Relaxed point defects in LaRuSi2 (P21/m)

Each is one defect in a periodic cell, named by the atoms that it adds and removes. Nearby atoms may have rearranged, and its site needn't be the most stable one. Unless it was free, the lattice is the bulk crystal's, which may come from another functional.

One Si vacancy (La12Ru12Si23), relaxed in r2SCAN:
47
Lattice="-2.6927 4.1214 -8.1849 -9.0795 4.1214 -0.0047 2.6927 8.2427 8.1849" pbc="T T T"
Si -9.473 7.217 -7.442
La -2.631 5.148 -6.527
Ru -9.651 7.188 -5.025
Ru -5.137 7.195 -4.98
Si -2.825 7.241 -4.166
Si -2.822 3.073 -4.145
Si -7.368 7.199 -4.127
Si -8.893 9.279 -4.139
Si -4.411 5.14 -4
Si -4.404 9.27 -4.028
Ru -2.051 5.163 -3.403
Ru -6.643 5.136 -3.174
Ru -6.632 9.27 -3.203
Ru -2.09 9.265 -3.168
La -9.213 7.25 -1.688
La -9.21 11.291 -1.682
La -4.557 3.078 -1.632
La -4.563 7.233 -1.648
La -4.603 11.324 -1.642
Si -6.811 5.174 -0.755
Si -6.863 9.262 -0.785
Si -6.833 13.38 -0.768
Si -2.268 9.308 -0.707
Si -6.807 7.218 0.735
Si -6.839 11.317 0.747
Si -2.254 2.956 0.774
Si -2.256 7.339 0.78
Si -2.282 11.333 0.758
La -4.37 5.146 1.629
La -0.042 5.146 1.624
La -4.514 9.278 1.648
La -4.508 13.383 1.65
La 0.043 9.281 1.657
Ru -6.958 7.249 3.153
Ru -2.437 7.231 3.216
Ru -6.994 11.322 3.181
Ru -2.443 11.332 3.199
Si -4.683 11.333 4.033
Si -4.674 7.224 4.058
Si -0.132 7.203 4.059
Si -6.253 13.38 4.146
Si -6.242 9.282 4.16
Si -1.706 9.287 4.163
Ru -3.941 9.293 5.006
Ru 0.6 9.271 5.024
La -6.423 11.336 6.537
Si 0.422 9.228 7.476
